Relaxed structures: Cs2PbF6

Films of Cs2PbF6 with (11-20) faces were cut to different thicknesses. Each has the bulk's composition, and bare surfaces. Indices refer to the conventional cell of the ordered crystal (P-3m1). The in-plane lattice was held at the bulk's, and all atoms relaxed.

The (11-20) surface of Cs2PbF6 (P-3m1), 6.4 Å film, relaxed in HSE06:
18
Lattice="5.1272 0 0 0 11.2604 0 0 0 19.2414" pbc="T T F"
F 1.196 4.726 6.89
F 3.931 6.535 6.89
Cs 1.638 2.104 7.986
Cs 3.489 9.157 7.986
Pb 0 5.63 8.26
F 4.096 3.816 8.373
F 1.031 7.444 8.373
F 3.982 0.765 9.401
F 1.146 10.495 9.401
F 1.146 4.865 9.84
F 3.982 6.395 9.84
F 1.031 1.814 10.869
F 4.096 9.447 10.869
Pb 0 0 10.981
Cs 3.489 3.526 11.255
Cs 1.638 7.734 11.255
F 3.931 0.904 12.352
F 1.196 10.356 12.352

The (11-20) surface of Cs2PbF6 (P-3m1), 6.4 Å film, relaxed in PBEsol:
18
Lattice="5.0159 0 0 0 11.0852 0 0 0 19.2414" pbc="T T F"
F 1.203 4.611 6.828
F 3.813 6.475 6.828
Cs 1.545 2.047 8.049
Cs 3.471 9.038 8.049
Pb 0 5.543 8.197
F 3.973 3.712 8.327
F 1.043 7.373 8.327
F 3.881 0.792 9.438
F 1.135 10.294 9.438
F 1.135 4.751 9.804
F 3.881 6.334 9.804
F 1.043 1.83 10.914
F 3.973 9.255 10.914
Pb 0 0 11.044
Cs 3.471 3.496 11.192
Cs 1.545 7.589 11.192
F 3.813 0.932 12.413
F 1.203 10.153 12.413

The (11-20) surface of Cs2PbF6 (P-3m1), 6.4 Å film, relaxed in r2SCAN:
18
Lattice="5.0038 0 0 0 11.1217 0 0 0 19.2414" pbc="T T F"
F 1.208 4.641 6.816
F 3.796 6.481 6.816
Cs 1.538 2.032 8.026
Cs 3.466 9.089 8.026
Pb 0 5.561 8.178
F 3.961 3.741 8.309
F 1.043 7.381 8.309
F 3.874 0.796 9.465
F 1.129 10.326 9.465
F 1.129 4.765 9.777
F 3.874 6.356 9.777
F 1.043 1.82 10.933
F 3.961 9.301 10.933
Pb 0 0 11.064
Cs 3.466 3.528 11.216
Cs 1.538 7.593 11.216
F 3.796 0.92 12.425
F 1.208 10.202 12.425

The (11-20) surface of Cs2PbF6 (P-3m1), 9.6 Å film, relaxed in HSE06:
27
Lattice="5.1272 0 0 0 11.2604 0 0 0 22.4415" pbc="T T F"
F 1.178 4.655 6.602
F 3.949 6.606 6.602
Pb 0 5.63 7.933
Cs 1.656 2.178 8.131
F 4.086 3.824 8.131
F 1.041 7.436 8.131
Cs 3.471 9.082 8.131
F 1.149 4.829 9.498
F 3.978 6.432 9.498
F 4.004 0.84 9.695
F 1.123 10.42 9.695
Pb 0 0 11.221
F 1.119 1.742 11.221
Cs 3.692 3.883 11.221
Cs 1.435 7.378 11.221
F 4.008 9.518 11.221
F 4.004 0.84 12.746
F 1.123 10.42 12.746
F 1.149 4.829 12.944
F 3.978 6.432 12.944
Cs 1.656 2.178 14.31
F 4.086 3.824 14.31
F 1.041 7.436 14.31
Cs 3.471 9.082 14.31
Pb 0 5.63 14.509
F 1.178 4.655 15.839
F 3.949 6.606 15.839

The (11-20) surface of Cs2PbF6 (P-3m1), 9.6 Å film, relaxed in PBEsol:
27
Lattice="5.0159 0 0 0 11.0852 0 0 0 22.4415" pbc="T T F"
F 1.189 4.553 6.627
F 3.827 6.532 6.627
Pb 0 5.543 7.965
Cs 1.576 2.122 8.182
F 3.976 3.714 8.173
F 1.04 7.371 8.173
Cs 3.44 8.963 8.182
F 1.149 4.731 9.553
F 3.867 6.354 9.553
F 3.894 0.849 9.674
F 1.122 10.236 9.674
Pb 0 0 11.221
F 1.127 1.76 11.221
Cs 3.617 3.82 11.221
Cs 1.399 7.266 11.221
F 3.889 9.325 11.221
F 3.894 0.849 12.767
F 1.122 10.236 12.767
F 1.149 4.731 12.889
F 3.867 6.354 12.889
Cs 1.576 2.122 14.259
F 3.976 3.714 14.269
F 1.04 7.371 14.269
Cs 3.44 8.963 14.259
Pb 0 5.543 14.476
F 1.189 4.553 15.814
F 3.827 6.532 15.814

The (11-20) surface of Cs2PbF6 (P-3m1), 9.6 Å film, relaxed in r2SCAN:
27
Lattice="5.0038 0 0 0 11.1217 0 0 0 22.4415" pbc="T T F"
F 1.194 4.587 6.617
F 3.81 6.535 6.617
Pb 0 5.561 7.952
Cs 1.562 2.101 8.142
F 3.962 3.74 8.146
F 1.042 7.381 8.146
Cs 3.442 9.021 8.142
F 1.144 4.746 9.529
F 3.86 6.376 9.529
F 3.886 0.851 9.681
F 1.118 10.271 9.681
Pb 0 0 11.221
F 1.136 1.743 11.221
Cs 3.59 3.818 11.221
Cs 1.414 7.304 11.221
F 3.868 9.379 11.221
F 3.886 0.851 12.76
F 1.118 10.271 12.76
F 1.144 4.746 12.912
F 3.86 6.376 12.912
Cs 1.562 2.101 14.3
F 3.962 3.74 14.295
F 1.042 7.381 14.295
Cs 3.442 9.021 14.3
Pb 0 5.561 14.49
F 1.194 4.587 15.825
F 3.81 6.535 15.825
